Relaxed point defects in C2B7N7 (Cm)

Each is one defect in a periodic cell, named by the atoms that it adds and removes. Nearby atoms may have rearranged, and its site needn't be the most stable one. Unless it was free, the lattice is the bulk crystal's, which may come from another functional.

B in place of one N atom (B64C18N62, charge -2), loosely relaxed in r2SCAN+rVV10:
144
Lattice="3.8211 0 7.834 -8.8023 0 4.1344 1.9105 -14.9845 3.917" pbc="T T T"
C -0.575 0.001 1.301
N -0.551 -2.457 1.393
C -0.819 -1.213 2.008
B -0.87 -3.719 2.078
C -1.279 -1.221 3.337
N -1.47 -6.236 3.355
N -1.373 -3.754 3.393
N -4.861 -1.246 3.498
B 1.622 -2.488 3.813
B 1.873 -12.495 3.944
B 1.811 -4.99 3.941
C -1.62 -0.014 3.946
B -1.681 -9.977 4.041
B 1.876 -10 3.962
B -1.715 -7.474 4.03
B 1.874 -7.502 3.961
B -1.681 -4.967 4.035
B 1.903 -0.004 3.986
B -5.206 -5.001 4.128
B -5.154 -2.497 4.152
B -1.179 -2.496 4.235
B 0.501 -2.475 4.956
N 1.309 -12.527 5.274
N 1.321 -10.024 5.291
N 1.333 -7.525 5.297
N 1.239 -5.038 5.266
C -2.173 -0.01 5.311
N -2.175 -12.47 5.4
N -2.237 -9.972 5.373
N -5.813 -7.514 5.441
N -2.25 -7.47 5.371
N -5.769 -5.014 5.449
N -2.216 -4.963 5.388
N -2.202 -2.451 5.406
N -5.727 -2.501 5.466
C 1.048 -13.772 5.891
B 0.732 -3.781 5.853
B 0.788 -1.198 5.881
B 1.039 -11.278 5.959
B -2.483 -11.229 6.048
B 1.057 -8.769 5.96
B -2.516 -8.721 6.034
B 1.041 -6.264 5.955
B -2.507 -6.207 6.039
C -2.479 -1.241 5.987
B -2.41 -13.73 6.082
B -6.093 -8.764 6.102
B -6.083 -6.254 6.109
B -6.045 -3.753 6.117
B -2.509 -3.697 6.052
B -5.993 -1.243 6.144
C 0.5 -13.782 7.191
N 0.491 -11.248 7.289
N 0.503 -8.762 7.293
N 0.502 -6.268 7.3
N 0.458 -3.771 7.296
C -3.066 -1.216 7.285
N 0.518 -1.226 7.325
N -2.973 -13.724 7.408
N -6.652 -11.241 7.43
N -3.046 -11.225 7.377
N -6.652 -8.756 7.429
N -3.073 -8.726 7.366
N -6.662 -6.258 7.427
N -3.077 -6.229 7.369
N -6.682 -3.761 7.39
N -3.109 -3.742 7.367
N -6.616 -1.24 7.423
B 0.219 -12.508 7.932
B 3.849 -12.485 7.906
B 3.794 -9.979 7.882
B 3.76 -7.478 7.873
B 3.747 -4.985 7.878
B 3.783 -2.493 7.883
C -3.323 -0.007 7.934
B -3.339 -9.978 8.031
B 0.229 -10.006 7.957
B -3.353 -7.475 8.028
B 0.236 -7.507 7.961
B -3.371 -4.981 8.03
B 0.246 -5.002 7.973
B -3.377 -2.492 8.015
B 0.24 -2.494 7.953
B -3.228 -14.981 8.079
B -3.288 -12.484 8.055
N 3.255 -14.947 9.232
N 3.316 -12.46 9.244
N 3.237 -9.97 9.212
N 3.195 -7.475 9.198
N 3.184 -4.972 9.196
N -0.314 -12.541 9.283
N -0.325 -10.027 9.289
N -0.318 -7.519 9.295
N -0.28 -5.015 9.319
N -0.249 -2.5 9.321
C -3.894 -0.002 9.282
N -3.786 -14.974 9.4
N -3.846 -12.474 9.383
N -3.902 -9.974 9.359
N -3.92 -7.473 9.355
N -3.932 -4.967 9.358
N -3.929 -2.454 9.358
C -0.563 -13.79 9.9
B 3.052 -13.722 9.916
B 3.001 -11.224 9.892
B 2.941 -8.723 9.87
B 2.911 -6.218 9.863
B -0.594 -11.284 9.961
B -4.153 -11.23 10.033
B -0.595 -8.769 9.954
B -4.191 -8.725 10.019
B -0.571 -6.259 9.967
B -4.206 -6.219 10.019
B -4.218 -3.714 10.031
B -0.524 -3.748 9.982
C -4.183 -1.217 9.967
B -0.484 -1.247 10.002
B -4.09 -13.735 10.062
C -1.123 -13.781 11.205
N 2.44 -11.221 11.222
N 2.386 -8.727 11.201
N 2.506 -13.716 11.257
N -1.149 -11.246 11.287
N -1.156 -8.758 11.283
N -4.753 -8.727 11.346
N -1.135 -6.262 11.293
N -4.771 -6.233 11.343
N -1.089 -3.755 11.308
C -4.721 -1.213 11.273
N -4.66 -13.726 11.384
N -4.71 -11.225 11.361
N -4.757 -3.745 11.357
B 2.234 -14.978 11.928
B -1.422 -12.506 11.931
B 2.203 -12.481 11.902
B -1.43 -10.004 11.946
B -1.425 -7.505 11.95
C -4.993 -0.003 11.921
N 1.694 -14.973 13.266
N -1.993 -12.535 13.267
N -1.995 -10.022 13.272
C -2.259 -13.775 13.883
B -2.274 -11.276 13.942
C -2.809 -13.776 15.184

B in place of one N atom (B64C18N62, charge +1, atomic moments summing to 0.7 μB), loosely relaxed in r2SCAN+rVV10:
144
Lattice="3.8211 0 7.834 -8.8023 0 4.1344 1.9105 -14.9845 3.917" pbc="T T T"
C -0.437 0 1.345
N -0.536 -2.452 1.389
C -0.795 -1.226 2.003
B -0.825 -3.724 2.069
C -1.388 -1.216 3.28
N -1.364 -6.232 3.4
N -1.389 -3.745 3.386
N -5.147 -1.258 3.395
B -5.615 0 3.889
C -1.668 0 3.924
B 1.806 0 3.939
B 1.93 -12.477 3.962
B 1.914 -9.992 3.982
B 1.939 -7.507 3.998
B 1.942 -5.014 4.005
B -1.691 -2.499 4.017
B 1.9 -2.513 3.988
B -1.634 -9.981 4.07
B -1.639 -7.482 4.066
B -5.238 -5.012 4.13
B -1.655 -4.992 4.058
B -5.395 -2.521 4.073
C -8.635 0 4.129
B -6.947 0.001 5.083
N 1.376 -12.532 5.305
N 1.372 -10.018 5.316
N 1.385 -7.511 5.328
N 1.396 -5.01 5.337
N -2.272 -2.454 5.346
N 1.407 -2.506 5.342
C -2.258 0 5.258
N 1.383 0 5.321
N -2.215 -12.483 5.392
N -2.204 -9.979 5.394
N -2.203 -7.474 5.391
N -2.226 -4.967 5.378
N -5.998 -2.552 5.386
N -5.767 -7.517 5.466
N -5.77 -5.024 5.468
C 1.116 -13.758 5.92
C -2.547 -1.219 5.943
B -2.544 -13.732 6.03
B 1.087 -11.26 5.984
B -2.501 -11.229 6.047
B 1.105 -8.759 5.988
B 1.114 -6.259 5.998
B 1.127 -3.757 6.004
B -2.533 -3.721 6.034
B -6.558 -1.371 5.974
B 1.132 -1.251 6.001
B -6.055 -8.765 6.123
B -2.479 -8.726 6.056
B -6.032 -6.271 6.14
B -2.489 -6.224 6.05
B -6.104 -3.787 6.117
C 0.524 -13.768 7.196
C -3.108 -1.214 7.241
N -3.236 -13.727 7.312
N 0.523 -11.24 7.302
N 0.548 -8.752 7.316
N 0.552 -6.254 7.324
N 0.564 -3.753 7.331
N 0.588 -1.249 7.34
N -6.636 -11.24 7.438
N -3.091 -11.228 7.366
N -3.034 -8.727 7.385
N -3.047 -6.231 7.378
N -3.1 -3.744 7.352
N -6.765 -1.27 7.402
N -6.604 -8.754 7.456
N -6.583 -6.262 7.472
N -6.617 -3.767 7.463
B 0.221 -12.485 7.934
B 3.812 -12.471 7.905
B 3.854 -9.971 7.921
B 3.849 -7.478 7.915
B 3.823 -4.992 7.901
B 3.839 -2.507 7.88
C -3.381 0 7.885
B -3.483 -12.464 7.99
B -3.326 -9.973 8.046
B 0.257 -9.992 7.973
B 0.271 -7.502 7.983
B -3.345 -4.989 8.031
B 0.275 -5.004 7.988
B -3.393 -2.497 7.983
B 0.286 -2.5 7.991
B 0.287 0 7.996
B -3.307 -7.479 8.051
N 3.296 -7.473 9.245
N 3.282 -4.966 9.235
C -3.929 0 9.243
N -0.36 -12.531 9.262
N 3.32 -12.478 9.259
N -4.086 -12.432 9.303
N -0.313 -10.018 9.294
N 3.308 -9.975 9.254
N -0.293 -7.511 9.308
N -0.296 -5.006 9.312
N -3.943 -2.454 9.326
N -0.307 -2.502 9.309
N -0.33 0 9.303
N -3.857 -9.96 9.385
N -3.855 -7.467 9.384
N -3.899 -4.963 9.361
C -0.636 -13.765 9.86
B 3.043 -13.733 9.917
B -4.647 -13.613 9.891
B -0.62 -11.264 9.95
B 3.04 -11.227 9.92
B 3.026 -8.726 9.914
B 3.015 -6.226 9.906
B -0.634 -1.252 9.947
C -4.184 -1.222 9.936
B -4.192 -11.197 10.033
B -0.577 -8.761 9.967
B -0.57 -6.259 9.973
B -4.145 -6.22 10.041
B -0.592 -3.755 9.964
B -4.191 -3.719 10.021
B -4.12 -8.714 10.057
C -1.197 -13.771 11.158
N 2.477 -11.232 11.247
N 2.464 -8.73 11.24
N -4.855 -13.714 11.319
N 2.5 -13.735 11.256
N -1.187 -11.241 11.268
N -1.136 -8.753 11.294
N -1.125 -6.257 11.302
N -1.183 -3.757 11.283
C -4.649 -1.222 11.268
N -4.704 -11.218 11.379
N -4.671 -8.722 11.388
N -4.694 -6.229 11.373
N -4.727 -3.744 11.356
B -1.481 -12.487 11.899
B 2.198 -12.484 11.908
B -1.433 -9.995 11.947
B -1.397 -7.506 11.968
N -2.031 -12.53 13.242
N -1.988 -10.021 13.277
C -2.272 -13.762 13.853
B -2.279 -11.265 13.937
C -2.737 -13.762 15.184

B in place of one N atom (B64C18N62, charge -1, atomic moments summing to 0.5 μB), loosely relaxed in r2SCAN+rVV10:
144
Lattice="3.8211 0 7.834 -8.8023 0 4.1344 1.9105 -14.9845 3.917" pbc="T T T"
C -0.536 -0.005 1.314
N -0.566 -2.456 1.388
B -0.897 -3.721 2.049
C -0.809 -1.218 2.008
N -1.494 -6.237 3.342
C -1.301 -1.215 3.332
N -1.456 -3.759 3.357
N -4.861 -1.247 3.491
B 1.642 -2.482 3.779
B 1.779 -4.993 3.926
B 1.918 -12.496 3.969
B -1.668 -9.975 4.049
B 1.905 -10 3.977
B -1.73 -7.477 4.025
B 1.873 -7.504 3.962
B -1.746 -4.984 4.015
C -1.609 -0.004 3.96
B 1.924 0.001 3.99
B -5.222 -5.005 4.115
B -5.163 -2.497 4.141
B -1.468 -2.508 4.126
B 0.553 -2.462 4.963
N 1.16 -5.046 5.236
N 1.357 -12.534 5.304
N 1.35 -10.028 5.305
N 1.322 -7.53 5.294
C -2.174 -0.007 5.312
N -2.157 -12.469 5.409
N -2.225 -9.972 5.379
N -5.81 -7.514 5.445
N -2.269 -7.472 5.363
N -5.776 -5.014 5.44
N -2.283 -4.965 5.36
N -2.269 -2.45 5.384
N -5.721 -2.502 5.463
B 0.641 -3.814 5.831
C 1.097 -13.777 5.914
B 0.997 -6.276 5.938
B 0.786 -1.163 5.89
B 1.077 -11.277 5.98
B 1.064 -8.774 5.967
B -2.518 -8.722 6.035
B -2.546 -6.216 6.025
B -2.565 -3.71 6.034
C -2.497 -1.225 5.988
B -2.4 -13.726 6.087
B -2.467 -11.226 6.057
B -6.079 -8.766 6.111
B -6.086 -6.254 6.106
B -6.044 -3.757 6.106
B -5.973 -1.239 6.136
C 0.548 -13.777 7.215
N 0.524 -11.249 7.307
N 0.506 -8.762 7.296
N 0.457 -6.27 7.28
N 0.363 -3.778 7.262
C -3.057 -1.216 7.292
N 0.495 -1.22 7.315
N -2.958 -13.721 7.413
N -3.028 -11.224 7.385
N -6.636 -8.756 7.438
N -3.071 -8.727 7.367
N -6.672 -6.256 7.424
N -3.098 -6.231 7.359
N -6.691 -3.759 7.377
N -3.13 -3.744 7.356
N -6.598 -1.237 7.416
N -6.614 -11.245 7.452
B 3.815 -9.978 7.892
B 3.764 -7.479 7.874
B 3.743 -4.988 7.87
B 0.187 -2.494 7.929
B 3.786 -2.497 7.876
C -3.297 -0.004 7.945
B 0.257 -12.502 7.955
B -3.326 -9.978 8.039
B 0.245 -10.005 7.967
B -3.358 -7.477 8.026
B 0.216 -7.511 7.956
B -3.388 -4.985 8.022
B 0.183 -5.012 7.952
B -3.38 -2.496 8.015
B -3.218 -14.979 8.076
B -3.268 -12.48 8.064
N 3.264 -14.936 9.235
N 3.258 -9.968 9.221
N 3.196 -7.474 9.197
N 3.174 -4.971 9.189
N -0.287 -12.539 9.3
N 3.347 -12.454 9.258
N -0.311 -10.028 9.297
N -0.332 -7.522 9.29
N -0.322 -5.017 9.302
N -0.279 -2.501 9.303
C -3.863 -0.005 9.294
N -3.767 -14.972 9.4
N -3.822 -12.473 9.393
N -3.885 -9.974 9.367
N -3.917 -7.474 9.354
N -3.939 -4.968 9.352
N -3.924 -2.452 9.359
C -0.545 -13.781 9.914
B 3.076 -13.709 9.927
B 3.027 -11.218 9.906
B 2.949 -8.722 9.874
B 2.898 -6.222 9.854
B -0.574 -11.278 9.976
B -4.129 -11.228 10.044
B -0.595 -8.771 9.958
B -4.179 -8.724 10.024
B -0.596 -6.264 9.957
B -4.208 -6.221 10.015
B -0.562 -3.751 9.963
B -4.218 -3.716 10.025
C -4.164 -1.217 9.977
B -0.496 -1.245 9.992
B -4.064 -13.733 10.069
C -1.096 -13.778 11.218
N 2.464 -11.219 11.235
N 2.391 -8.725 11.203
N 2.528 -13.713 11.266
N -1.127 -11.246 11.301
N -1.151 -8.758 11.287
N -1.151 -6.264 11.285
N -4.772 -6.234 11.34
N -1.11 -3.755 11.295
N -4.768 -3.746 11.348
C -4.702 -1.214 11.283
N -4.628 -13.726 11.396
N -4.684 -11.224 11.373
N -4.739 -8.727 11.351
B 2.237 -14.97 11.932
B -1.394 -12.5 11.949
B 2.225 -12.476 11.914
C -4.957 -0.001 11.932
B -1.415 -10.002 11.958
B -1.429 -7.507 11.952
B -4.921 -12.481 12.054
N 1.7 -14.97 13.267
N -1.958 -12.536 13.287
N -1.974 -10.023 13.285
C -2.223 -13.776 13.897
B -2.242 -11.274 13.962
C -2.765 -13.773 15.202

N in place of one C atom (B126C35N127, charge +1), loosely relaxed in r2SCAN+rVV10:
288
Lattice="-10.4627 0 8.1238 10.963 0 7.689 0.2501 14.9845 7.9064" pbc="T T T"
C -0.555 0.007 1.313
C -0.838 1.216 1.998
N -1.376 1.218 3.292
N 2.186 1.251 3.317
N -1.405 3.715 3.38
C -1.649 0.012 3.941
B -1.672 2.477 4.02
B 1.9 2.5 3.976
B -1.683 4.978 4.047
B 1.88 5.004 3.969
C 4.916 -0.001 5.133
N 4.892 2.453 5.21
C -2.209 0.007 5.276
N 1.36 -0.001 5.313
N -2.23 2.437 5.346
N 1.334 2.503 5.302
N 1.321 5.007 5.298
N 1.323 7.513 5.302
N -2.238 4.96 5.369
N -5.769 -0.001 5.463
C 4.631 1.216 5.821
B 4.616 3.718 5.892
C -2.497 1.213 5.972
B 1.088 1.247 5.98
B -2.513 3.715 6.036
B 1.056 3.754 5.966
B -2.517 6.224 6.036
B 1.048 6.259 5.965
B 1.052 8.765 5.969
B -6.046 1.247 6.127
C 4.087 1.212 7.125
N 7.68 1.25 7.165
N 4.062 3.744 7.218
N 4.064 6.233 7.218
C -3.04 1.213 7.268
N 0.538 1.251 7.31
N 0.5 3.754 7.295
N 0.492 6.257 7.294
N 0.496 8.758 7.3
N 0.501 11.249 7.304
N -3.066 3.739 7.357
N -6.637 3.751 7.442
N -3.072 6.232 7.362
N -3.076 8.731 7.364
N -6.599 1.25 7.457
C 3.816 0 7.779
B 7.407 -0.001 7.831
B 7.388 2.496 7.822
B 7.366 4.999 7.814
C -3.315 0 7.925
B 3.791 2.494 7.864
B 3.79 4.99 7.885
B 3.789 7.483 7.884
B 3.794 9.982 7.886
B 0.235 12.498 7.946
B -3.341 2.494 8.009
B 0.245 2.498 7.968
B -3.344 4.988 8.027
B 0.221 5.004 7.959
B -3.35 7.483 8.029
B 0.22 7.506 7.962
B -3.346 9.983 8.031
B 0.227 10.001 7.969
B -6.872 -0.001 8.125
B -6.894 2.497 8.113
B -6.919 5.001 8.104
C 3.256 0 9.126
N 10.379 2.434 9.091
N 6.809 5.002 9.144
N 6.806 7.506 9.143
N 6.857 0 9.164
N 3.233 2.453 9.204
N 6.838 2.501 9.156
N 3.234 4.966 9.215
N 3.233 7.475 9.214
N 3.237 9.979 9.216
N 3.264 12.481 9.226
N -3.902 2.453 9.345
N -0.309 2.503 9.297
N -0.334 5.007 9.288
N -0.336 7.513 9.291
N -0.329 10.026 9.299
N -0.326 12.547 9.296
N -7.453 2.502 9.442
N -7.477 5.005 9.433
N -3.901 4.966 9.354
N -3.906 7.475 9.357
N -3.903 9.98 9.36
N -7.429 -0.001 9.453
B 10.111 3.718 9.749
C 2.973 1.216 9.815
B 6.566 1.247 9.823
B 6.545 3.751 9.813
B 6.531 6.254 9.808
B 6.533 8.758 9.809
B 2.957 3.717 9.885
B 2.96 6.223 9.88
B 2.96 8.727 9.881
B 2.975 11.231 9.885
B 3.007 13.735 9.898
C -0.581 13.768 9.898
C -4.163 1.215 9.954
B -0.566 1.247 9.97
B -4.18 3.719 10.028
B -0.597 3.752 9.956
B -4.178 6.224 10.022
B -0.61 6.257 9.954
B -4.18 8.729 10.023
B -0.607 8.763 9.96
B -4.168 11.232 10.029
B -0.605 11.269 9.973
B -7.71 1.247 10.114
B -7.741 3.752 10.101
B -7.753 6.256 10.098
C 2.431 1.212 11.12
N 5.986 3.751 11.141
N 9.551 6.22 11.07
N 5.975 6.251 11.137
N 5.978 8.749 11.138
N 5.978 11.238 11.137
N 6.027 1.25 11.158
N 2.405 3.743 11.212
N 2.405 6.231 11.211
N 2.403 8.729 11.21
N 2.414 11.23 11.214
N 2.447 13.732 11.228
C -1.128 13.794 11.203
C -4.709 1.212 11.257
N -1.12 1.25 11.299
N -1.155 3.752 11.285
N -1.167 6.254 11.283
N -1.164 8.756 11.288
N -1.159 11.251 11.293
N -4.735 3.744 11.351
N -8.304 3.753 11.429
N -4.734 6.234 11.351
N -8.311 6.255 11.428
N -4.737 8.731 11.352
N -8.308 8.753 11.431
N -4.726 11.232 11.358
N -4.692 13.732 11.373
B 9.274 7.478 11.733
B 9.277 9.98 11.731
C 2.16 0.001 11.772
B 5.728 2.498 11.814
B 5.704 5.001 11.804
B 5.701 7.5 11.803
B 5.704 9.993 11.804
B 5.705 12.489 11.781
C -4.983 0 11.912
B 2.136 2.493 11.857
B -1.437 5 11.948
B 2.132 4.988 11.879
B -1.44 7.501 11.95
B 2.129 7.48 11.877
B 2.133 9.98 11.877
B -1.428 12.497 11.94
B 2.156 12.483 11.886
B 2.173 14.982 11.894
B -1.394 -0.001 11.966
B -5.008 2.493 11.996
B -1.414 2.497 11.956
B -5.009 4.99 12.018
B -5.011 7.483 12.018
B -5.008 9.982 12.02
B -1.436 9.997 11.957
B -4.986 12.484 12.03
B -4.965 14.982 12.042
B -8.583 7.504 12.095
B -8.58 9.998 12.098
C 1.601 0.002 13.121
N 5.174 2.501 13.143
N 5.148 5.004 13.133
N 5.144 7.507 13.132
N 8.718 7.472 13.06
N 5.147 10.016 13.133
N 8.721 9.978 13.06
N 5.144 12.531 13.12
N 8.746 12.481 13.07
N 1.577 2.451 13.2
N 1.577 4.962 13.21
N 1.573 7.471 13.207
N 1.576 9.976 13.207
N 1.598 12.479 13.215
N -1.95 -0.001 13.295
N -1.969 2.501 13.286
N -5.567 4.967 13.346
N -1.993 5.003 13.277
N -5.568 7.476 13.347
N -1.996 7.507 13.278
N -5.564 9.979 13.349
N -1.992 10.018 13.282
N -1.988 12.535 13.27
N -9.135 10.022 13.428
N -5.539 12.481 13.36
B 8.444 8.729 13.724
B 8.457 11.233 13.728
B 8.486 13.736 13.741
C 4.882 13.767 13.729
C 1.319 1.217 13.808
B 4.885 3.75 13.802
B 4.87 6.255 13.797
B 4.871 8.759 13.798
B 4.868 11.266 13.802
B -2.257 3.749 13.945
B 1.302 3.714 13.881
B 1.303 6.22 13.873
B -2.27 6.252 13.942
B 1.3 8.725 13.872
B -2.268 8.756 13.946
B 1.312 11.229 13.875
B 1.341 13.733 13.888
C -2.246 13.766 13.875
B -2.228 1.247 13.957
B -5.842 6.224 14.012
B -5.842 8.729 14.013
B -5.828 11.232 14.019
B -2.269 11.263 13.954
B -5.796 13.735 14.033
B -9.41 11.272 14.099
C 4.338 13.772 15.033
C 0.776 1.214 15.117
N 4.313 6.252 15.127
N 4.315 8.75 15.127
N 4.315 11.24 15.128
N 7.899 11.233 15.058
N 7.932 13.733 15.072
N 0.749 3.735 15.213
N 0.748 6.226 15.205
N 0.743 8.725 15.202
N 0.753 11.228 15.203
N 0.789 13.731 15.218
C -2.792 13.774 15.177
N -2.815 3.749 15.275
N -2.826 6.25 15.272
N -6.399 8.731 15.343
N -2.824 8.748 15.274
N -6.386 11.231 15.348
N -2.822 11.238 15.274
C -9.937 13.78 15.339
N -6.349 13.733 15.364
B 7.639 12.486 15.729
C 0.505 0.008 15.771
B 4.04 7.501 15.793
B 4.041 9.995 15.794
B 4.042 12.49 15.772
B 0.482 2.487 15.853
B 0.478 4.985 15.871
B -3.1 7.498 15.938
B 0.472 7.477 15.87
B -3.097 9.991 15.941
B 0.474 9.978 15.867
B -3.091 12.488 15.916
B 0.496 12.483 15.875
B 0.516 14.983 15.885
B -6.643 12.485 16.02
N 3.483 7.509 17.123
N 3.485 10.018 17.124
N 3.483 12.532 17.112
N 7.085 12.482 17.06
N -0.078 4.957 17.203
N -0.085 7.468 17.2
N -0.083 9.974 17.196
N -0.058 12.479 17.204
C -3.628 14.981 17.174
N -0.039 14.983 17.212
N -3.653 10.015 17.268
N -3.653 12.531 17.252
B 6.825 13.734 17.733
C 3.223 13.769 17.723
B 3.211 8.761 17.789
B 3.208 11.268 17.795
B -0.355 6.219 17.866
B -0.359 8.725 17.862
B -0.346 11.23 17.864
B -3.931 11.265 17.937
B -0.315 13.734 17.877
C -3.914 13.765 17.865
C 2.681 13.773 19.028
N 2.656 11.244 19.122
N -0.916 8.725 19.19
N -0.905 11.229 19.192
N -0.869 13.732 19.206
C -4.46 13.771 19.167
B 2.385 12.493 19.768
B -1.163 12.485 19.863
N 1.826 12.538 21.11
C 1.568 13.774 21.719
